Relaxed crystal structures

Rb2SbB3O8 (P21/c), relaxed in r2SCANh:
{"group": "P2_1/c", "cell": {"a": 5.956, "b": 11.347, "c": 11.346, "beta": 103.71}, "sites": [["Rb", "4e", 0.2097, 0.1003, 0.4159], ["Rb", "4e", 0.2503, 0.0977, 0.0179], ["Sb", "4e", 0.3695, 0.6905, 0.7195], ["B", "4e", 0.0988, 0.1666, 0.7073], ["B", "4e", 0.2425, 0.7408, 0.4471], ["B", "4e", 0.3336, 0.5236, 0.2048], ["O", "4e", 0.0158, 0.7354, 0.902], ["O", "4e", 0.0484, 0.6535, 0.7069], ["O", "4e", 0.1502, 0.0495, 0.6638], ["O", "4e", 0.2926, 0.641, 0.1814], ["O", "4e", 0.3097, 0.2274, 0.7695], ["O", "4e", 0.3085, 0.662, 0.5421], ["O", "4e", 0.4155, 0.7154, 0.8976], ["O", "4e", 0.4504, 0.5184, 0.7408]]}

YTiSbO6 (P312), relaxed in r2SCANh:
{"group": "P312", "cell": {"a": 5.154, "c": 4.852}, "sites": [["Y", "1a", 0, 0, 0], ["Ti", "1d", "1/3", "2/3", 0.5], ["Sb", "1f", "2/3", "1/3", 0.5], ["O", "6l", 0.0017, 0.3627, 0.2791]]}

CsSbTeO6 (Imma), relaxed in r2SCANh:
{"group": "Imma", "cell": {"a": 7.187, "b": 7.225, "c": 10.207}, "sites": [["Cs", "4e", 0, 0.25, 0.6241], ["Sb", "4c", 0.25, 0.25, 0.25], ["Te", "4a", 0, 0, 0], ["O", "4e", 0, 0.25, 0.3219], ["O", "4e", 0, 0.25, 0.9325], ["O", "16j", 0.1911, 0.0515, 0.1228]]}

Na2Sb4O7 (C2/c), relaxed in r2SCANh:
{"group": "C2/c", "cell": {"a": 11.243, "b": 16.664, "c": 5.667, "beta": 117.08}, "sites": [["Na", "8f", 0.0799, 0.093, 0.0736], ["Sb", "8f", 0.1421, 0.2452, 0.6821], ["Sb", "8f", 0.2141, 0.4318, 0.2745], ["O", "4e", 0, 0.8038, 0.25], ["O", "8f", 0.1357, 0.1355, 0.4947], ["O", "8f", 0.207, 0.3157, 0.0416], ["O", "8f", 0.1942, 0.0133, 0.9018]]}

SmSbO4 (P21/c), relaxed in r2SCANh:
{"group": "P2_1/c", "cell": {"a": 7.621, "b": 5.433, "c": 7.574, "beta": 99.73}, "sites": [["Sm", "4e", 0.1482, 0.2248, 0.3962], ["Sb", "4e", 0.3369, 0.7312, 0.1969], ["O", "4e", 0.1188, 0.5229, 0.1736], ["O", "4e", 0.1747, 0.4997, 0.6263], ["O", "4e", 0.332, 0.6349, 0.9432], ["O", "4e", 0.4382, 0.0899, 0.8006]]}

SmSbO4 (P-1), relaxed in r2SCANh:
{"group": "P-1", "cell": {"a": 7.627, "b": 5.437, "c": 7.572, "alpha": 89.78, "beta": 99.79, "gamma": 91.27}, "sites": [["Sm", "2i", 0.1575, 0.217, 0.3982], ["Sm", "2i", 0.8598, 0.7312, 0.1055], ["Sb", "2i", 0.3368, 0.7265, 0.1963], ["Sb", "2i", 0.6634, 0.2362, 0.3017], ["O", "2i", 0.1181, 0.5128, 0.1744], ["O", "2i", 0.881, 0.0345, 0.3265], ["O", "2i", 0.1807, 0.4854, 0.6279], ["O", "2i", 0.8295, 1.0118, 0.8747], ["O", "2i", 0.331, 0.6294, 0.9439], ["O", "2i", 0.6669, 0.1414, 0.5568], ["O", "2i", 0.4392, 0.0865, 0.801], ["O", "2i", 0.5624, 0.5929, 0.7009]]}

K3SmSb2O6 (P-3m1), relaxed in r2SCANh:
{"group": "P-3m1", "cell": {"a": 6.105, "c": 7.117}, "sites": [["K", "1a", 0, 0, 0], ["K", "2d", "1/3", "2/3", 0.3569], ["Sm", "1b", 0, 0, 0.5], ["Sb", "2d", "1/3", "2/3", 0.8278], ["O", "6i", 0.175, 0.825, 0.6947]]}
